Relaxed structures from a DFT study of an O dangling bond (backed by one Hf) near the interface of amorphous HfO2 on monolayer WS2

They can include metastable forms and reference structures, such as a clean host or a free molecule. Learned potentials proposed many of the starting structures, and made any amorphous part.

A periodic cell (H7Hf46O96S32W16, net moment 1 μB), relaxed in HSE06+D3(BJ):
197
Lattice="12.6808 0 0 0 10.9819 0 0 0 19.6542" pbc="T T T"
S 1.3 1.329 1.538
S 4.46 1.332 1.54
S 7.63 1.331 1.528
S 6.044 4.071 1.527
S 9.235 4.068 1.538
S 12.404 4.068 1.536
S 1.306 6.819 1.529
S 7.633 6.823 1.529
S 10.814 6.81 1.516
S 2.893 9.578 1.534
S 12.41 9.574 1.511
S 10.816 1.337 1.554
S 2.878 4.07 1.556
S 4.448 6.835 1.556
S 6.046 9.571 1.552
S 9.223 9.583 1.55
W 2.879 0.418 3.096
W 6.048 0.418 3.092
W 9.215 0.427 3.087
W 12.402 0.405 3.086
W 1.298 3.154 3.103
W 4.47 3.16 3.094
W 7.634 3.164 3.074
W 10.819 3.17 3.098
W 2.88 5.905 3.096
W 6.049 5.904 3.077
W 9.221 5.907 3.073
W 12.402 5.906 3.076
W 1.305 8.649 3.073
W 7.627 8.647 3.085
W 10.829 8.644 3.057
W 4.466 8.66 3.1
S 1.284 1.316 4.639
S 4.466 1.332 4.647
S 7.628 1.342 4.638
S 10.803 1.327 4.639
S 6.058 4.083 4.629
S 9.216 4.084 4.632
S 12.401 4.094 4.643
S 1.301 6.824 4.635
S 4.475 6.82 4.636
S 7.633 6.816 4.631
S 10.805 6.821 4.61
S 9.234 9.544 4.592
S 12.405 9.546 4.611
S 2.875 9.565 4.644
S 2.892 4.076 4.651
S 6.055 9.57 4.651
H 9.097 10.122 6.665
H 11.325 7.341 7.005
O 2.506 1.891 7.157
H 9 3.374 7.152
O 11.962 10.634 7.303
O 12.153 2.559 7.383
O 12.193 7.448 7.402
O 9.209 10.772 7.363
O 3.518 6.739 7.503
Hf 10.818 1.177 7.575
O 5.337 3.656 7.678
O 1.702 4.784 7.666
O 8.949 2.829 7.949
O 4.319 9.718 7.858
O 1.921 9.72 8.022
Hf 3.842 4.881 8.23
O 5.796 6.001 8.191
Hf 3.124 0.441 8.323
O 5.196 0.997 8.282
Hf 1.214 2.855 8.284
O 11.097 4.957 8.431
O 7.548 8.88 8.485
Hf 12.667 9.236 8.458
Hf 6.58 2.518 8.64
Hf 0.188 5.792 8.612
Hf 3.252 8.185 8.723
Hf 5.978 10.125 8.899
O 1.297 7.497 9.144
O 7.509 0.606 9.252
O 1.149 1.158 9.331
O 9.089 6.421 9.376
Hf 7.145 6.957 9.407
O 10.701 8.818 9.411
Hf 9.087 10.03 9.391
O 10.489 0.693 9.455
O 3.115 3.282 9.473
Hf 9.604 4.388 9.62
O 7.443 4.491 9.577
O 5.296 8.082 9.67
O 0.772 4.23 10.044
O 3.621 5.689 10.101
O 3.188 0.113 10.33
O 0.454 9.685 10.395
O 5.966 2.541 10.514
O 12.172 6.522 10.459
O 11.144 3.21 10.6
O 5.812 10.564 10.827
Hf 10.204 7.345 10.928
O 3.062 8.254 10.892
O 8.425 8.514 10.852
O 8.571 2.663 10.954
Hf 1.186 0.509 11.206
O 6.539 6.279 11.221
Hf 0.878 7.893 11.245
Hf 10.322 1.574 11.31
Hf 2.745 4.056 11.289
O 8.885 10.913 11.31
Hf 7.118 1.067 11.425
O 10.221 5.342 11.384
Hf 4.585 6.873 11.441
Hf 6.803 4.172 11.564
Hf 12.171 4.699 11.663
Hf 4.042 10.14 11.871
O 1.474 5.599 11.98
O 1.79 2.324 12.072
O 11.612 8.248 12.126
O 12.047 0.78 12.204
O 4.821 4.481 12.177
O 5.261 8.579 12.509
O 2.093 10.274 12.536
Hf 8.262 9.316 12.768
O 6.836 2.474 13.011
O 8.158 4.703 13.048
O 9.268 7.418 13.004
O 4.543 0.592 13.074
O 1.472 7.936 13.109
O 7.166 10.92 13.199
O 9.799 1.729 13.28
O 3.747 6.62 13.306
O 12.322 3.622 13.372
O 9.953 9.854 13.53
O 2.748 4.092 13.614
O 12.172 6.186 13.699
Hf 1.76 6.114 14.04
Hf 11.181 0.399 14.14
Hf 1.342 2.638 14.137
Hf 11.041 7.985 14.066
O 6.009 6.022 14.247
Hf 8.536 3.054 14.28
Hf 5.888 0.919 14.443
Hf 4.587 4.559 14.424
Hf 8.057 6.316 14.415
Hf 5.082 7.858 14.394
O 7.223 8.357 14.433
Hf 1.607 9.493 14.427
O 12.247 9.631 14.547
O 1.718 0.583 14.691
O 3.553 9.121 14.891
O 4.793 2.576 15.094
Hf 11.558 4.822 15.212
O 10.001 6.231 15.164
O 12.45 1.8 15.344
O 0.926 4.581 15.336
O 1.346 7.568 15.437
O 7.524 1.833 15.525
O 10.188 3.309 15.45
O 7.834 4.571 15.527
O 3.357 5.755 15.562
O 5.724 10.286 15.636
O 10.192 0.579 15.815
O 9.965 8.748 15.899
O 2.285 2.643 16.102
O 5.245 7.833 16.43
O 11.984 6.54 16.505
O 7.854 6.976 16.508
O 5.292 4.542 16.614
Hf 7.081 8.942 16.634
Hf 1.307 0.766 16.727
O 1.648 9.711 16.687
Hf 3.886 9.534 16.891
Hf 11.239 2.114 17.038
Hf 4.254 2.521 17.072
Hf 10.174 7.154 17.142
O 11.835 4.093 17.177
O 8.091 10.569 17.168
O 3.36 0.578 17.291
Hf 1.24 4.019 17.302
Hf 7.204 5.106 17.341
Hf 0.83 7.749 17.3
O 12.08 0.171 17.418
Hf 10.274 10.223 17.358
Hf 7.764 1.603 17.49
Hf 3.802 6.001 17.493
O 3.057 7.938 17.847
O 5.815 1.598 17.882
O 1.634 5.942 17.91
O 0.579 2.247 18.017
O 11.61 8.503 17.967
O 3.259 4.013 18.078
O 9.753 1.318 18.193
O 7.825 3.473 18.156
O 5.647 9.563 18.156
O 9.17 5.694 18.256
O 8.965 8.564 18.276
H 5.811 10.471 18.446
O 5.677 6.082 18.559
H 9.542 4.904 18.654
H 5.846 6.826 19.139
H 8.868 8.469 19.225

A periodic cell (H7Hf46O96S32W16, charge -1), relaxed in HSE06+D3(BJ):
197
Lattice="12.6808 0 0 0 10.9819 0 0 0 19.6542" pbc="T T T"
S 1.318 1.303 1.546
S 7.646 1.303 1.538
S 6.058 4.047 1.533
S 9.25 4.043 1.541
S 12.422 4.043 1.542
S 1.324 6.793 1.539
S 7.648 6.8 1.537
S 10.831 6.786 1.523
S 12.427 9.546 1.521
S 2.91 9.55 1.546
S 4.476 1.305 1.55
S 10.831 1.31 1.559
S 2.895 4.044 1.565
S 4.463 6.81 1.567
S 6.063 9.544 1.564
S 9.239 9.557 1.563
W 2.895 0.392 3.107
W 6.064 0.393 3.103
W 9.233 0.402 3.098
W 12.418 0.38 3.092
W 1.314 3.128 3.111
W 4.487 3.134 3.103
W 7.649 3.139 3.08
W 10.835 3.145 3.101
W 2.897 5.879 3.107
W 6.066 5.879 3.084
W 9.237 5.882 3.078
W 12.419 5.88 3.084
W 1.322 8.623 3.084
W 4.483 8.633 3.113
W 7.644 8.622 3.098
W 10.846 8.619 3.068
S 1.298 1.289 4.647
S 7.645 1.318 4.647
S 10.822 1.306 4.646
S 6.075 4.058 4.636
S 9.234 4.058 4.635
S 12.416 4.067 4.649
S 1.316 6.797 4.647
S 4.493 6.791 4.648
S 7.65 6.788 4.641
S 10.821 6.792 4.617
S 9.252 9.52 4.606
S 12.422 9.522 4.622
S 4.482 1.307 4.658
S 2.908 4.048 4.661
S 2.891 9.539 4.656
S 6.071 9.544 4.664
H 9.146 10.147 6.681
H 11.284 7.342 7.043
O 2.526 1.854 7.112
H 9.141 3.365 7.151
O 11.963 10.636 7.3
O 12.204 2.559 7.381
O 3.419 6.773 7.437
O 12.175 7.455 7.381
O 9.228 10.807 7.372
Hf 10.846 1.208 7.619
O 5.323 3.567 7.593
O 1.641 4.809 7.608
O 4.309 9.699 7.846
O 9.084 2.8 7.933
O 1.904 9.706 8.018
Hf 1.294 2.894 8.233
Hf 4.022 4.999 8.188
O 5.813 6.03 8.195
Hf 3.111 0.418 8.312
O 5.159 0.972 8.324
O 11.08 4.976 8.416
O 7.522 8.919 8.47
Hf 12.646 9.236 8.457
Hf 6.544 2.52 8.645
Hf 0.183 5.796 8.584
Hf 3.235 8.171 8.719
Hf 5.946 10.128 8.933
O 1.27 7.505 9.15
O 7.502 0.62 9.264
O 1.195 1.197 9.325
Hf 7.034 6.968 9.284
O 3.159 3.352 9.417
O 9.014 6.386 9.381
O 10.676 8.803 9.379
Hf 9.072 10.049 9.398
O 10.517 0.681 9.488
O 7.465 4.322 9.563
Hf 9.593 4.383 9.606
O 5.253 8.166 9.733
O 0.792 4.237 10.037
O 3.609 5.755 10.065
O 3.185 0.088 10.326
O 0.431 9.701 10.393
O 5.934 2.529 10.538
O 12.148 6.52 10.451
O 11.149 3.208 10.591
Hf 10.158 7.333 10.89
O 3.025 8.256 10.921
O 8.448 8.563 10.859
O 5.814 10.587 10.867
O 8.582 2.65 11.038
O 6.513 6.244 11.141
Hf 1.192 0.517 11.19
Hf 2.718 4.079 11.214
Hf 0.854 7.892 11.239
Hf 10.325 1.581 11.333
O 8.888 10.934 11.324
Hf 7.12 1.083 11.44
O 10.206 5.335 11.379
Hf 4.585 6.878 11.434
Hf 6.797 4.17 11.537
Hf 12.161 4.708 11.64
Hf 4.035 10.118 11.864
O 1.459 5.63 11.964
O 1.795 2.343 12.052
O 11.574 8.244 12.11
O 12.062 0.794 12.229
O 4.801 4.506 12.162
O 5.269 8.574 12.522
O 2.085 10.29 12.539
Hf 8.26 9.331 12.765
O 6.805 2.485 13.033
O 8.138 4.713 13.049
O 9.239 7.423 13.004
O 4.514 0.556 13.108
O 1.436 7.951 13.112
O 7.17 10.937 13.22
O 9.813 1.733 13.312
O 3.731 6.631 13.308
O 12.317 3.639 13.364
O 9.952 9.863 13.534
O 2.725 4.113 13.604
O 12.163 6.198 13.702
Hf 1.747 6.123 14.026
Hf 11.028 7.991 14.043
Hf 11.188 0.4 14.149
Hf 1.333 2.652 14.115
O 5.999 6.026 14.24
Hf 8.524 3.062 14.272
Hf 5.871 0.927 14.44
Hf 4.57 4.564 14.383
Hf 8.045 6.323 14.412
Hf 5.067 7.856 14.396
O 7.211 8.367 14.446
Hf 1.601 9.504 14.42
O 12.24 9.623 14.559
O 1.699 0.594 14.688
O 3.546 9.13 14.895
O 4.78 2.595 15.084
Hf 11.549 4.834 15.208
O 9.993 6.245 15.161
O 12.442 1.82 15.345
O 0.916 4.595 15.332
O 1.357 7.572 15.439
O 7.518 1.846 15.532
O 10.177 3.327 15.456
O 7.833 4.579 15.531
O 3.359 5.756 15.557
O 5.715 10.304 15.658
O 10.189 0.588 15.823
O 9.939 8.764 15.907
O 2.28 2.657 16.094
O 5.24 7.841 16.434
O 11.979 6.551 16.506
O 7.845 6.983 16.515
O 5.293 4.545 16.629
Hf 7.079 8.952 16.625
Hf 1.303 0.782 16.722
O 1.645 9.726 16.688
Hf 3.884 9.55 16.89
Hf 11.232 2.128 17.036
Hf 4.251 2.546 17.063
Hf 10.167 7.168 17.136
O 11.83 4.107 17.179
O 8.082 10.579 17.189
O 3.356 0.593 17.287
Hf 1.235 4.033 17.292
Hf 7.198 5.113 17.341
Hf 0.828 7.761 17.292
O 12.077 0.186 17.422
Hf 10.269 10.234 17.361
Hf 7.756 1.616 17.49
Hf 3.8 6.013 17.483
O 3.055 7.95 17.848
O 5.806 1.622 17.884
O 1.631 5.954 17.907
O 0.578 2.263 18.017
O 11.606 8.519 17.962
O 3.25 4.027 18.078
O 9.749 1.336 18.197
O 7.822 3.484 18.167
O 5.643 9.558 18.167
O 9.173 5.705 18.259
O 8.966 8.57 18.287
H 5.815 10.462 18.461
H 9.547 4.908 18.638
O 5.673 6.104 18.563
H 5.841 6.888 19.089
H 8.871 8.467 19.235

A periodic cell (H7Hf46O96S32W16, charge +2, net moment 1 μB), relaxed in HSE06+D3(BJ):
197
Lattice="12.6808 0 0 0 10.9819 0 0 0 19.6542" pbc="T T T"
S 1.28 1.368 1.538
S 4.442 1.373 1.542
S 7.612 1.376 1.53
S 6.027 4.114 1.529
S 9.212 4.111 1.538
S 12.382 4.108 1.536
S 1.285 6.854 1.533
S 7.614 6.864 1.529
S 10.792 6.852 1.516
S 2.872 9.614 1.536
S 9.204 9.626 1.546
S 12.388 9.613 1.51
S 10.794 1.38 1.554
S 2.859 4.108 1.559
S 4.432 6.87 1.556
S 6.028 9.614 1.551
W 12.38 0.446 3.082
W 2.859 0.458 3.093
W 6.029 0.46 3.089
W 9.194 0.469 3.083
W 1.276 3.191 3.1
W 4.452 3.2 3.092
W 7.614 3.208 3.073
W 10.796 3.213 3.094
W 2.862 5.942 3.095
W 6.03 5.946 3.076
W 12.377 5.945 3.075
W 9.2 5.95 3.07
W 1.282 8.687 3.071
W 4.447 8.697 3.094
W 7.608 8.691 3.079
W 10.807 8.688 3.053
S 1.266 1.356 4.63
S 4.447 1.372 4.638
S 7.611 1.384 4.632
S 10.783 1.368 4.631
S 2.871 4.11 4.642
S 6.04 4.125 4.626
S 9.198 4.129 4.627
S 12.378 4.131 4.636
S 1.278 6.861 4.627
S 4.455 6.861 4.629
S 7.616 6.862 4.626
S 10.784 6.864 4.605
S 2.857 9.602 4.631
S 6.038 9.61 4.642
S 9.213 9.589 4.586
S 12.382 9.588 4.603
H 9.087 10.147 6.681
H 11.286 7.318 7.071
O 2.466 1.883 7.185
H 9.131 3.412 7.158
O 12.148 2.567 7.336
O 11.928 10.624 7.312
O 12.176 7.436 7.413
O 9.193 10.822 7.355
Hf 10.8 1.208 7.571
O 5.226 3.63 7.637
O 1.692 4.73 7.643
O 3.768 6.606 7.584
O 4.307 9.677 7.837
O 9.079 2.837 7.934
O 1.911 9.648 7.96
O 5.12 0.969 8.241
Hf 3.043 0.376 8.304
Hf 1.151 2.808 8.333
Hf 3.707 4.725 8.252
O 11.099 4.966 8.403
Hf 12.658 9.226 8.442
O 7.578 8.975 8.454
Hf 6.46 2.451 8.585
O 6.789 5.493 8.636
Hf 0.202 5.774 8.621
Hf 3.3 8.111 8.693
Hf 5.956 10.149 8.863
O 1.358 7.436 9.112
O 7.467 0.644 9.221
O 1.084 1.074 9.308
O 7.376 4.421 9.399
O 10.684 8.826 9.424
Hf 9.121 10.09 9.387
O 10.483 0.724 9.457
O 3.043 3.187 9.537
O 9.107 6.379 9.5
Hf 9.674 4.387 9.613
Hf 7.275 7.23 9.561
O 5.335 8.041 9.623
O 0.734 4.231 10.009
O 3.698 5.58 10.126
O 3.169 0.077 10.307
O 0.478 9.643 10.377
O 5.942 2.557 10.482
O 12.204 6.535 10.459
O 11.16 3.206 10.59
O 3.105 8.208 10.848
O 5.804 10.548 10.793
O 8.536 2.764 10.9
O 8.432 8.53 10.862
Hf 10.267 7.337 10.981
Hf 1.169 0.485 11.211
O 6.579 6.239 11.246
Hf 0.933 7.877 11.233
Hf 10.306 1.602 11.321
O 8.86 10.957 11.289
Hf 7.077 1.068 11.406
Hf 2.813 4.009 11.368
O 10.288 5.33 11.422
Hf 4.617 6.833 11.438
Hf 6.807 4.155 11.618
Hf 12.212 4.684 11.688
Hf 4.04 10.127 11.863
O 1.517 5.544 11.983
O 1.788 2.293 12.083
O 12.021 0.767 12.174
O 4.852 4.422 12.227
O 11.667 8.248 12.152
O 5.269 8.563 12.488
O 2.093 10.245 12.52
Hf 8.274 9.329 12.801
O 4.573 0.601 13.024
O 6.844 2.474 12.994
O 9.299 7.422 13.002
O 8.17 4.693 13.062
O 1.52 7.907 13.099
O 7.163 10.924 13.184
O 9.793 1.739 13.275
O 3.778 6.584 13.295
O 12.337 3.59 13.383
O 9.969 9.86 13.525
O 2.779 4.056 13.64
O 12.203 6.163 13.695
Hf 1.781 6.094 14.049
Hf 11.193 0.403 14.144
Hf 11.074 7.974 14.084
Hf 1.361 2.613 14.16
Hf 8.547 3.05 14.308
O 6.027 6.011 14.267
Hf 5.885 0.909 14.445
Hf 8.075 6.314 14.424
Hf 5.095 7.847 14.386
O 7.239 8.357 14.425
Hf 1.619 9.473 14.427
Hf 4.611 4.547 14.476
O 12.261 9.637 14.546
O 1.739 0.563 14.693
O 3.568 9.111 14.879
O 4.802 2.552 15.12
Hf 11.576 4.805 15.214
O 10.018 6.214 15.159
O 0.943 4.56 15.344
O 12.464 1.779 15.355
O 1.35 7.556 15.429
O 7.519 1.82 15.522
O 10.199 3.293 15.46
O 7.844 4.568 15.54
O 3.365 5.753 15.572
O 5.73 10.284 15.634
O 10.2 0.572 15.815
O 9.989 8.735 15.896
O 2.295 2.619 16.123
O 5.257 7.83 16.422
O 11.996 6.532 16.492
O 7.868 6.974 16.508
O 5.297 4.532 16.63
Hf 7.088 8.938 16.637
Hf 1.313 0.744 16.737
O 1.661 9.69 16.684
Hf 3.893 9.514 16.89
Hf 11.25 2.1 17.051
Hf 4.258 2.488 17.1
Hf 10.187 7.14 17.142
O 11.845 4.082 17.183
O 8.103 10.561 17.163
O 3.366 0.555 17.311
Hf 1.247 4 17.315
Hf 0.837 7.733 17.3
O 12.086 0.153 17.428
Hf 7.211 5.105 17.352
Hf 10.282 10.21 17.358
Hf 7.771 1.594 17.493
Hf 3.804 5.984 17.508
O 5.828 1.575 17.91
O 1.639 5.926 17.922
O 3.07 7.921 17.855
O 0.582 2.229 18.032
O 11.622 8.479 17.978
O 3.268 3.994 18.098
O 9.759 1.306 18.203
O 7.825 3.466 18.163
O 5.657 9.554 18.16
O 9.177 5.691 18.269
O 8.977 8.556 18.277
H 5.815 10.47 18.433
H 9.553 4.888 18.635
O 5.683 6.099 18.572
H 5.852 6.909 19.057
H 8.88 8.43 19.221

A periodic cell (H15Hf92O192S64W32, charge +1), relaxed in HSE06+D3(BJ):
395
Lattice="12.6809 10.9819 0 -12.6808 10.9819 0 0 0 19.6542" pbc="T T T"
S 1.281 1.361 1.536
S -3.463 4.097 1.531
S -0.295 4.099 1.529
S 2.86 4.102 1.549
S -1.882 6.843 1.502
S -5.067 6.854 1.511
S 1.29 6.852 1.519
S 7.615 6.857 1.53
S -9.807 9.611 1.527
S -6.655 9.608 1.54
S -3.473 9.619 1.533
S -0.285 9.612 1.501
S 2.879 9.614 1.529
S 9.206 9.617 1.549
S -8.241 12.349 1.534
S -5.069 12.349 1.52
S 1.286 12.347 1.539
S 4.443 12.349 1.542
S 7.614 12.345 1.529
S -1.879 12.355 1.548
S -6.654 15.088 1.526
S -3.463 15.084 1.536
S -0.293 15.083 1.535
S 6.027 15.087 1.528
S -1.885 17.825 1.516
S 1.288 17.832 1.526
S 4.433 17.848 1.549
S -0.291 20.591 1.51
S 4.434 6.868 1.551
S 6.032 9.608 1.553
S 10.799 12.351 1.555
S 2.861 15.085 1.556
W -1.869 8.678 3.042
W -0.296 0.439 3.087
W -1.88 3.205 3.094
W 1.28 3.188 3.097
W -6.646 5.942 3.074
W -3.478 5.942 3.057
W -0.297 5.939 3.066
W 2.862 5.937 3.088
W 6.031 5.938 3.078
W -8.232 8.693 3.09
W -5.07 8.68 3.064
W 1.288 8.684 3.063
W 4.449 8.693 3.095
W 7.611 8.681 3.086
W -9.82 11.434 3.091
W -6.651 11.435 3.083
W -3.484 11.441 3.075
W -0.295 11.421 3.083
W 2.862 11.434 3.096
W 6.031 11.436 3.094
W 9.198 11.442 3.088
W -8.23 14.175 3.089
W -5.065 14.179 3.071
W -1.881 14.186 3.095
W 1.281 14.17 3.104
W 4.452 14.177 3.094
W 7.618 14.18 3.073
W -3.479 16.921 3.073
W -0.296 16.92 3.076
W 2.865 16.921 3.093
W -1.87 19.661 3.057
W 1.287 19.665 3.067
S 1.27 1.352 4.638
S -3.48 4.125 4.626
S -0.297 4.13 4.636
S 2.873 4.109 4.645
S 7.616 6.849 4.632
S -5.056 6.858 4.614
S -1.895 6.856 4.596
S 1.281 6.858 4.625
S 4.452 6.853 4.633
S -9.82 9.597 4.635
S -6.638 9.601 4.638
S -3.465 9.574 4.576
S -0.294 9.576 4.601
S 2.856 9.595 4.637
S 6.037 9.603 4.65
S 9.217 9.579 4.595
S -8.231 12.346 4.641
S -1.901 12.338 4.629
S 1.268 12.332 4.642
S 4.448 12.349 4.648
S 10.785 12.346 4.638
S -5.07 12.353 4.629
S 7.612 12.36 4.638
S -6.641 15.095 4.629
S -3.482 15.097 4.63
S -0.299 15.108 4.642
S 6.044 15.102 4.628
S -1.894 17.835 4.607
S 1.285 17.842 4.632
S 4.46 17.839 4.634
S -0.29 20.561 4.609
S 2.875 15.095 4.651
H -3.657 10.077 6.682
H 9.063 10.167 6.682
H -1.397 18.394 6.942
H -1.386 7.407 6.985
H -3.726 14.37 7.137
H -3.651 3.433 7.165
O -10.202 12.925 7.226
O 2.479 13.042 7.25
O -0.79 10.656 7.29
O 11.894 10.667 7.295
O -0.575 2.597 7.365
O -0.518 7.503 7.385
O -3.543 10.751 7.357
O 9.165 10.83 7.369
O -0.651 13.551 7.358
H 6.272 16.396 7.417
O -0.548 18.488 7.383
O -5.947 6.258 7.535
Hf -1.981 12.164 7.536
Hf 10.762 12.216 7.563
O 1.577 15.735 7.632
O 3.627 17.548 7.643
O 1.682 4.772 7.661
O 3.749 6.649 7.68
O -7.482 14.628 7.708
O -8.395 9.699 7.821
O 5.335 14.868 7.812
O 4.31 9.817 7.856
O -3.773 13.797 7.915
O 8.969 13.831 7.935
O -10.796 9.714 7.956
O 1.91 9.779 7.975
O -7.543 11.941 8.24
Hf 3.681 4.749 8.311
Hf -9.622 11.41 8.31
Hf 3.076 11.517 8.336
O 5.168 12.115 8.276
Hf 3.584 15.667 8.299
Hf 1.116 2.852 8.351
O -1.643 5.008 8.364
Hf -0.025 9.282 8.422
Hf 1.014 13.836 8.355
O -1.679 15.995 8.363
Hf -0.048 20.259 8.419
O -5.108 8.911 8.504
O 7.555 9.027 8.483
Hf 0.143 5.811 8.592
Hf -6.206 13.429 8.572
Hf 0.114 16.804 8.591
Hf 3.24 19.137 8.646
Hf 3.266 8.237 8.66
Hf 6.605 13.61 8.689
O -5.907 16.507 8.654
Hf -6.725 10.088 8.86
Hf 5.974 10.291 8.854
O 1.325 7.508 9.077
O 1.284 18.479 9.092
O -5.227 11.584 9.24
O 1.052 1.111 9.315
Hf -5.474 6.965 9.259
O 7.504 11.698 9.264
O 1.055 12.092 9.31
O -3.551 6.444 9.44
O -1.967 8.854 9.426
Hf -3.592 10.044 9.412
Hf 9.117 10.103 9.402
O -2.252 11.711 9.435
O -5.329 15.433 9.416
O -2.008 19.818 9.437
O 10.469 11.722 9.459
O -3.608 17.384 9.529
O 2.984 3.224 9.6
Hf -3.044 4.422 9.62
Hf 7.248 7.269 9.573
O -7.377 8.034 9.579
O 5.314 8.094 9.62
O 2.958 14.173 9.618
Hf -3.046 15.387 9.616
O 7.493 15.413 9.587
O 0.593 4.254 9.925
O 0.563 15.244 9.904
O 3.761 5.532 10.222
O 3.722 16.507 10.18
O -9.529 11.122 10.324
O 3.172 11.161 10.335
O 0.466 9.694 10.375
O 0.435 20.685 10.363
O -0.47 6.551 10.456
O -6.735 13.53 10.474
O -0.478 17.536 10.485
O -1.57 3.205 10.614
O 5.964 13.546 10.551
O -1.567 14.188 10.579
O 3.073 8.283 10.785
O -6.917 10.538 10.781
O 5.804 10.582 10.793
O 3.068 19.242 10.775
O 8.414 8.524 10.883
O -4.204 8.561 10.886
O -4.167 13.755 10.89
Hf -2.45 7.369 10.955
O 8.553 13.635 11.045
Hf -2.426 18.319 10.992
O -6.172 6.219 11.121
Hf 0.897 7.93 11.203
Hf -11.512 11.509 11.205
Hf 1.168 11.505 11.206
Hf 0.894 18.938 11.205
O 6.52 6.246 11.254
O 8.877 10.92 11.324
O -3.833 10.973 11.308
Hf -2.399 12.579 11.303
Hf 4.625 17.926 11.33
O -2.408 5.36 11.395
Hf 4.595 6.972 11.364
Hf -5.624 12.026 11.391
Hf 10.31 12.563 11.351
O -2.396 16.314 11.411
Hf 2.938 3.991 11.471
Hf 7.106 12.066 11.462
Hf 2.977 14.957 11.487
Hf -5.876 15.124 11.623
Hf 6.87 15.154 11.599
Hf -0.474 4.683 11.654
Hf -0.459 15.652 11.664
Hf -8.656 10.173 11.874
Hf 4.048 10.217 11.884
O 1.528 5.449 11.983
O 1.54 16.378 11.991
O 1.807 2.299 12.114
O -1.02 8.26 12.142
O 1.807 13.276 12.122
O -0.635 0.77 12.215
O -0.668 11.767 12.161
O -1.025 19.256 12.163
O -7.789 15.204 12.34
O 4.913 15.248 12.318
O -7.455 8.589 12.498
O 5.22 8.622 12.521
O -10.621 10.221 12.495
O 2.091 10.261 12.515
Hf -4.407 9.313 12.786
Hf 8.288 9.318 12.817
O -3.38 7.417 13.021
O -8.13 11.625 13.028
O 4.593 11.646 13.049
O -5.794 13.416 12.998
O -3.379 18.39 13.01
O -4.461 4.694 13.074
O 1.545 7.895 13.058
O 6.882 13.431 13.075
O -4.508 15.666 13.059
O 1.538 18.852 13.054
O 3.787 6.546 13.201
O -5.562 10.882 13.164
O 7.163 10.892 13.213
O 3.786 17.521 13.179
O -2.885 12.722 13.269
O 9.824 12.687 13.326
O -0.348 3.6 13.386
O -0.352 14.56 13.386
O -2.714 9.862 13.521
O 9.979 9.839 13.555
O 2.783 4.046 13.703
O -0.464 6.173 13.701
O 2.822 15.001 13.71
O -0.473 17.133 13.659
Hf 1.786 6.084 14.023
Hf 1.819 17.051 14.012
Hf -1.605 7.972 14.071
Hf -1.494 11.382 14.125
Hf -1.599 18.928 14.1
Hf 1.343 2.608 14.164
O -6.628 5.975 14.231
Hf 11.21 11.358 14.165
Hf 1.359 13.585 14.169
O 6.03 5.98 14.263
Hf -4.132 14.018 14.306
Hf 8.565 14.019 14.321
Hf -4.593 6.308 14.432
Hf -7.629 7.764 14.354
Hf 5.059 7.787 14.376
O -5.473 8.335 14.413
O 7.214 8.332 14.417
Hf 1.622 9.464 14.411
Hf -6.781 11.885 14.441
Hf -4.612 17.283 14.424
Hf 1.624 20.428 14.402
Hf 4.633 4.508 14.498
O -0.412 9.638 14.522
Hf 5.926 11.896 14.482
Hf 4.67 15.471 14.483
O -0.409 20.576 14.57
O -10.959 11.524 14.68
O 1.744 11.536 14.699
O -9.101 9.109 14.847
O 3.571 9.102 14.877
O -7.871 13.506 15.147
Hf -1.093 4.8 15.219
O -2.648 6.206 15.168
O 4.815 13.499 15.174
Hf -1.091 15.774 15.178
O -2.668 17.164 15.15
O 0.964 15.546 15.336
O -0.217 1.769 15.367
O 0.956 4.564 15.356
O 1.335 7.555 15.402
O -0.214 12.754 15.355
O 1.387 18.518 15.393
O -2.466 3.287 15.484
O -4.833 4.557 15.547
O 3.418 5.832 15.529
O -5.155 12.786 15.529
O -2.475 14.267 15.453
O -4.847 15.532 15.536
O 3.455 16.808 15.508
O 7.547 12.793 15.569
O -6.959 10.317 15.662
O 5.731 10.3 15.675
O -2.475 11.547 15.804
O 10.209 11.529 15.833
O -2.677 8.725 15.884
O 9.969 8.713 15.902
O 2.286 2.598 16.124
O 2.289 13.586 16.138
O -7.422 7.826 16.384
O 5.261 7.825 16.405
O -0.679 17.547 16.41
O -0.67 6.507 16.513
O -4.806 6.969 16.507
O 7.87 6.955 16.503
Hf -5.602 8.922 16.606
Hf 7.085 8.918 16.634
O -7.384 15.506 16.624
O 5.313 15.508 16.63
O -11.012 9.673 16.657
O 1.663 9.683 16.67
Hf -11.373 11.707 16.73
Hf 1.306 11.717 16.739
Hf -8.774 9.511 16.863
Hf 3.903 9.515 16.884
Hf -1.436 13.086 17.041
Hf -1.429 2.087 17.064
Hf -2.475 7.138 17.145
O -4.577 10.539 17.148
Hf -8.427 13.441 17.114
Hf 4.255 13.45 17.133
Hf -2.487 18.102 17.136
O -0.826 4.067 17.193
O 8.101 10.539 17.184
O -0.834 15.081 17.16
Hf 1.25 3.983 17.322
Hf 0.85 7.727 17.286
Hf -2.394 10.204 17.348
O -9.32 11.52 17.311
O 3.36 11.527 17.332
Hf 1.245 14.977 17.31
Hf 0.849 18.713 17.262
Hf -5.452 5.095 17.362
Hf 10.283 10.19 17.371
O -0.595 11.133 17.419
O 12.093 11.11 17.429
Hf -5.463 16.07 17.353
Hf 3.812 5.985 17.493
Hf -4.917 12.551 17.502
Hf 7.772 12.556 17.539
Hf 3.822 16.973 17.479
O 3.073 7.919 17.834
O 3.081 18.899 17.824
O 1.662 5.918 17.894
O -6.856 12.552 17.929
O 5.825 12.558 17.947
O 1.644 16.912 17.871
O 0.583 2.206 18.03
O -1.034 8.484 17.952
O 0.561 13.213 18.025
O -1.048 19.434 17.961
O 3.271 3.988 18.075
O -7.019 9.497 18.148
O -4.845 14.428 18.147
O 3.267 14.992 18.074
O 5.66 9.496 18.168
O -2.923 12.275 18.185
O 9.767 12.264 18.214
O 7.841 14.437 18.169
O -3.488 5.68 18.253
O 8.995 8.528 18.281
O -3.667 8.553 18.275
O -3.501 16.651 18.254
O -6.993 6.099 18.544
H -6.851 10.385 18.488
H 5.832 10.385 18.507
O 5.686 6.079 18.552
H -3.111 4.896 18.659
H -3.134 15.865 18.665
H 5.85 6.819 19.141
H -6.834 6.852 19.116
H 8.897 8.412 19.227
H -3.761 8.466 19.225
